Relaxed structures: P212121 BaSiO3(001) on Cmc21 Si2N2O(110)

4 cells of BaSiO3(001) on 4 of Si2N2O(110), with [2-10] along [1-10]; the film is strained by +2.9% and −3.5% in the plane and +0.8% along its normal. The learned potential PET-MAD placed the film on the substrate, for up to three pairs of terminations. DFT then relaxed up to 6 Å on each side of the interface, with the rest of the substrate held and the rest of the film rigid, and the same atoms of each slab alone.

The interface (24 Ba, 64 N, 104 O and 88 Si atoms), relaxed in r2SCAN+rVV10:
280
Lattice="0 10.4348 0 -9.6977 -5.2174 0 0 0 50.4" pbc="T T F"
N -8.97 -2.959 7.423
N -8.97 2.259 7.423
N -4.121 2.259 7.423
N -4.121 7.476 7.423
Si -7.467 -2.596 7.839
Si -7.467 2.621 7.839
Si -2.618 2.621 7.839
Si -2.618 7.838 7.839
O -6.883 -1.114 7.949
O -6.883 4.103 7.949
O -2.034 4.103 7.949
O -2.034 9.321 7.949
N -6.517 1.462 8.581
N -1.668 1.462 8.581
N -6.517 6.679 8.581
N -1.668 6.679 8.581
Si -9.67 -3.534 8.823
Si -9.67 1.683 8.823
Si -4.821 1.683 8.823
Si -4.821 6.901 8.823
Si -7.272 0.007 9.102
Si -2.423 0.007 9.102
Si -7.272 5.224 9.102
Si -2.423 5.224 9.102
N -8.953 0.189 9.39
N -4.104 0.189 9.39
N -8.953 5.407 9.39
N -4.104 5.407 9.39
O -9.477 -2.448 10.057
O -4.628 -2.448 10.057
O -9.477 2.77 10.057
O -4.628 2.77 10.057
Si -4.852 -0.904 10.508
Si -4.852 4.314 10.508
Si -0.003 4.314 10.508
Si -0.003 9.531 10.508
N -6.53 -0.508 10.566
N -1.681 -0.508 10.566
N -6.53 4.71 10.566
N -1.681 4.71 10.566
N -8.95 -0.711 12.046
N -4.102 -0.711 12.046
N -8.95 4.506 12.046
N -4.102 4.506 12.046
Si -7.278 -0.338 12.11
Si -2.429 -0.338 12.11
Si -7.278 4.879 12.11
Si -2.429 4.879 12.11
O -7.019 1.174 12.64
O -2.17 1.174 12.64
O -7.019 6.391 12.64
O -2.17 6.391 12.64
N -6.524 -1.443 13.201
N -6.524 3.775 13.201
N -1.675 3.775 13.201
N -1.675 8.992 13.201
Si -4.85 -1.212 13.517
Si -4.85 4.005 13.517
Si -0.001 4.005 13.517
Si -0.001 9.223 13.517
Si -7.274 -2.889 13.755
Si -7.274 2.328 13.755
Si -2.425 2.328 13.755
Si -2.425 7.545 13.755
N -8.948 -2.659 14.071
N -8.948 2.559 14.071
N -4.1 2.558 14.071
N -4.1 7.776 14.071
O -9.443 -0.058 14.631
O -4.594 -0.058 14.631
O -9.443 5.16 14.631
O -4.594 5.16 14.631
N -6.524 -3.377 15.232
Si -4.85 1.455 15.166
Si -0.001 1.455 15.166
N -6.524 1.841 15.232
N -1.675 1.841 15.232
Si -4.85 6.672 15.166
Si -0.001 6.672 15.166
N -1.675 7.058 15.232
N -8.948 -3.612 16.708
N -8.948 1.605 16.708
N -4.1 1.605 16.708
N -4.1 6.823 16.708
Si -7.274 -3.227 16.773
Si -7.274 1.991 16.773
Si -2.425 1.991 16.773
Si -2.425 7.208 16.773
O -7.019 -1.714 17.309
O -7.019 3.503 17.309
O -2.17 3.503 17.309
O -2.17 8.721 17.309
N -6.524 0.887 17.869
N -1.675 0.887 17.869
N -6.524 6.105 17.869
N -1.675 6.105 17.869
Si -4.85 1.118 18.185
Si -0.001 1.118 18.185
Si -4.85 6.335 18.185
Si -0.001 6.335 18.185
Si -7.274 -0.56 18.423
Si -2.425 -0.56 18.423
Si -7.274 4.658 18.423
Si -2.425 4.658 18.423
N -8.948 -0.329 18.739
N -4.1 -0.329 18.739
N -8.948 4.888 18.739
N -4.1 4.888 18.739
O -9.443 -2.946 19.3
O -9.443 2.272 19.3
O -4.594 2.272 19.3
O -4.594 7.489 19.3
Si -4.871 -1.438 19.823
Si -0.001 3.776 19.823
Si -0.01 9.01 19.813
N -6.547 -1.106 19.875
Si -4.828 3.786 19.866
N -6.505 4.16 19.893
N -1.677 4.176 19.921
N -1.685 9.401 19.898
N -8.944 4.005 21.325
N -8.955 -1.375 21.373
N -4.157 -1.255 21.371
Si -7.283 -0.924 21.42
Si -2.491 -0.835 21.409
Si -7.255 4.336 21.43
N -4.068 3.993 21.457
Si -2.359 4.24 21.505
O -6.983 0.617 21.819
O -2.405 0.682 21.928
O -6.99 5.865 21.896
O -1.792 5.713 22.205
N -1.7 8.515 22.49
N -6.561 -1.975 22.574
N -1.668 3.082 22.569
N -6.521 3.239 22.555
Si -9.693 3.386 22.724
Si -9.679 -2.011 22.814
Si -4.896 -1.678 22.866
Si -7.301 1.707 23.009
N -9.035 1.829 23.007
Si -4.85 3.509 22.966
Si -7.181 -3.522 23.126
Si -2.459 1.665 23.244
Si -2.434 7.194 23.284
N -4.093 7.316 23.384
N -8.881 -3.358 23.501
Si -0.487 5.869 23.467
N -4.125 2.08 23.658
O -9.453 -0.738 23.862
O -4.646 -0.56 24.046
O -9.277 4.348 23.96
O -4.527 4.702 24.111
Si -9.683 -4.584 24.465
Si -5.144 0.942 24.54
N -1.597 1.018 24.523
N -6.764 1.246 24.509
Si -4.859 6.301 24.543
N -1.548 6.577 24.533
N -6.476 6.533 24.573
O -9.097 -4.76 26.043
O -4.189 6.596 26.037
Ba -7.827 -2.063 26.077
O -4.759 1.024 26.184
Ba -9.333 1.659 26.4
Ba -4.683 3.972 26.775
O -0.4 4.507 26.838
Ba -2.154 0.292 26.957
O -2.103 8.146 27.176
Si -8.148 5.276 27.343
Si -3.335 7.161 27.342
O -7.04 -0.106 27.401
O -7.576 3.72 27.408
Si -5.685 0.667 27.517
O -2.576 2.817 27.471
O -6.972 6.286 27.598
Si -1.178 3.537 27.814
O -2.88 5.733 27.999
O -0.027 2.381 28.143
O -4.532 -0.063 28.417
O -5.93 2.076 28.356
O -4.386 7.775 28.468
O -9.215 5.194 28.612
Si -7.358 2.837 28.87
O -8.629 1.883 29.004
Si -9.671 -3.855 29.44
O -1.38 4.147 29.355
Si -4.624 -1.357 29.474
Si -2.599 5.253 29.563
Ba -8.4 -0.58 30.046
O -1.4 0.979 30.023
O -3.95 4.547 30.041
O -6.05 -1.51 30.168
O -6.994 3.619 30.202
Ba -6.143 6.144 30.188
Ba -1.073 8.643 30.17
Ba -3.686 1.989 30.278
O -8.634 -3.315 30.521
O -2.004 6.349 30.542
O -3.508 -1.027 30.558
O -7.735 0.128 32.56
O -2.886 2.737 32.56
O -5.31 6.65 32.56
O -0.461 9.259 32.56
Ba -5.014 -1.046 32.897
Ba -0.165 1.562 32.897
Ba -7.438 2.867 32.897
Ba -2.59 5.475 32.897
O -5.104 1.443 33.522
O -0.255 4.052 33.522
O -7.528 5.356 33.522
O -2.679 7.965 33.522
Si -8.762 -0.127 33.757
Si -3.914 2.482 33.757
Si -6.338 6.395 33.757
Si -1.489 9.003 33.757
O -7.104 -2.603 34.134
O -2.255 0.006 34.134
O -9.528 1.31 34.134
O -4.68 3.919 34.134
O -7.992 -0.45 35.201
O -3.143 2.159 35.201
O -5.567 6.072 35.201
O -0.718 8.681 35.201
Si -7.052 -1.773 35.579
Si -2.203 0.835 35.579
Si -9.476 2.14 35.579
Si -4.627 4.749 35.579
O -5.556 -1.258 35.825
O -0.707 1.351 35.825
O -7.981 2.655 35.825
O -3.132 5.264 35.825
Ba -5.695 1.337 36.434
Ba -0.846 3.946 36.434
Ba -8.119 5.25 36.434
Ba -3.27 7.859 36.434
O -7.758 -2.55 36.782
O -2.909 0.059 36.782
O -5.334 3.972 36.782
O -0.485 6.581 36.782
O -6.493 0.718 38.824
O -1.644 3.327 38.824
O -8.917 4.631 38.824
O -4.068 7.24 38.824
Ba -6.805 -2.075 39.182
Ba -1.956 0.534 39.182
Ba -9.23 1.839 39.182
Ba -4.381 4.447 39.182
O -9.117 -0.658 39.897
O -4.268 1.95 39.897
O -6.692 5.863 39.897
O -1.844 8.472 39.897
Si -5.487 0.915 40.048
Si -0.638 3.523 40.048
Si -7.911 4.828 40.048
Si -3.062 7.436 40.048
O -9.595 -3.15 40.369
O -4.746 -0.541 40.369
O -7.171 3.372 40.369
O -2.322 5.98 40.369
O -6.285 1.22 41.475
O -1.436 3.829 41.475
O -8.709 5.133 41.475
O -3.86 7.742 41.475
Si -9.597 -3.927 41.867
Si -4.748 -1.318 41.867
Si -7.173 2.595 41.867
Si -2.324 5.203 41.867
O -6.252 -1.813 42.116
O -1.404 0.796 42.116
O -8.677 2.1 42.116
O -3.828 4.709 42.116
Ba -8.572 -0.537 42.65
Ba -3.724 2.072 42.65
Ba -6.148 5.985 42.65
Ba -1.299 8.594 42.65
O -8.787 -3.123 42.964
O -3.938 -0.514 42.964
O -6.363 3.399 42.964
O -1.514 6.008 42.964

The strained slab of P212121 BaSiO3(001) alone (24 Ba, 72 O and 24 Si atoms), relaxed in r2SCAN+rVV10:
120
Lattice="0 10.4348 0 -9.6977 -5.2174 0 0 0 30.24" pbc="T T F"
O -6.552 0.645 6.815
O -1.702 3.255 6.812
O -8.976 4.559 6.813
O -4.128 7.168 6.815
Ba -6.726 -2.068 7.146
Ba -1.877 0.54 7.144
Ba -9.15 1.844 7.144
Ba -4.301 4.454 7.145
O -9.095 -0.656 7.712
O -4.246 1.953 7.707
O -6.67 5.865 7.709
O -1.82 8.474 7.708
Si -5.456 0.927 7.923
Si -0.608 3.536 7.923
Si -7.881 4.84 7.923
Si -3.032 7.449 7.924
O -9.505 -3.115 8.303
O -4.653 -0.506 8.305
O -7.079 3.407 8.303
O -2.231 6.015 8.305
O -6.176 1.257 9.409
O -1.331 3.863 9.408
O -8.601 5.169 9.408
O -3.751 7.78 9.41
Si -9.569 -3.954 9.741
Si -4.718 -1.343 9.742
Si -7.143 2.569 9.741
Si -2.295 5.177 9.742
O -6.234 -1.86 9.907
O -1.386 0.747 9.907
O -8.658 2.052 9.907
O -3.81 4.663 9.91
Ba -8.518 -0.552 10.603
Ba -3.667 2.057 10.602
Ba -6.093 5.97 10.603
Ba -1.242 8.578 10.602
O -8.9 -3.186 10.971
O -4.05 -0.576 10.973
O -6.475 3.337 10.972
O -1.623 5.943 10.972
O -7.723 0.115 13.012
O -2.874 2.724 13.012
O -5.299 6.637 13.012
O -0.45 9.245 13.012
Ba -5.003 -1.06 13.348
Ba -0.154 1.549 13.348
Ba -7.427 2.853 13.348
Ba -2.578 5.462 13.348
O -5.092 1.429 13.973
O -0.243 4.038 13.973
O -7.517 5.342 13.973
O -2.668 7.951 13.973
Si -8.751 -0.141 14.208
Si -3.902 2.468 14.208
Si -6.327 6.381 14.208
Si -1.478 8.99 14.208
O -7.093 -2.616 14.585
O -2.244 -0.008 14.585
O -9.517 1.296 14.585
O -4.668 3.905 14.585
O -7.98 -0.463 15.652
O -3.131 2.146 15.652
O -5.556 6.059 15.652
O -0.707 8.667 15.652
Si -7.04 -1.787 16.03
Si -2.191 0.822 16.03
Si -9.464 2.126 16.03
Si -4.616 4.735 16.03
O -5.545 -1.271 16.276
O -0.696 1.337 16.276
O -7.969 2.642 16.276
O -3.12 5.25 16.276
Ba -5.683 1.323 16.886
Ba -0.834 3.932 16.886
Ba -8.108 5.236 16.886
Ba -3.259 7.845 16.886
O -7.747 -2.563 17.234
O -2.898 0.046 17.234
O -5.322 3.959 17.234
O -0.473 6.567 17.234
O -6.481 0.704 19.275
O -1.632 3.313 19.275
O -8.906 4.617 19.275
O -4.057 7.226 19.275
Ba -6.794 -2.088 19.633
Ba -1.945 0.521 19.633
Ba -9.218 1.825 19.633
Ba -4.369 4.434 19.633
O -9.105 -0.672 20.348
O -4.257 1.937 20.348
O -6.681 5.85 20.348
O -1.832 8.458 20.348
Si -5.475 0.901 20.499
Si -0.626 3.51 20.499
Si -7.9 4.814 20.499
Si -3.051 7.423 20.499
O -9.584 -3.164 20.821
O -4.735 -0.555 20.821
O -7.159 3.358 20.821
O -2.31 5.967 20.821
O -6.273 1.207 21.927
O -1.424 3.815 21.927
O -8.697 5.12 21.927
O -3.849 7.728 21.927
Si -9.585 -3.941 22.319
Si -4.737 -1.332 22.319
Si -7.161 2.581 22.319
Si -2.312 5.19 22.319
O -6.241 -1.827 22.568
O -1.392 0.782 22.568
O -8.665 2.086 22.568
O -3.817 4.695 22.568
Ba -8.561 -0.55 23.101
Ba -3.712 2.058 23.101
Ba -6.136 5.971 23.101
Ba -1.288 8.58 23.101
O -8.775 -3.136 23.415
O -3.927 -0.527 23.415
O -6.351 3.386 23.415
O -1.502 5.994 23.415
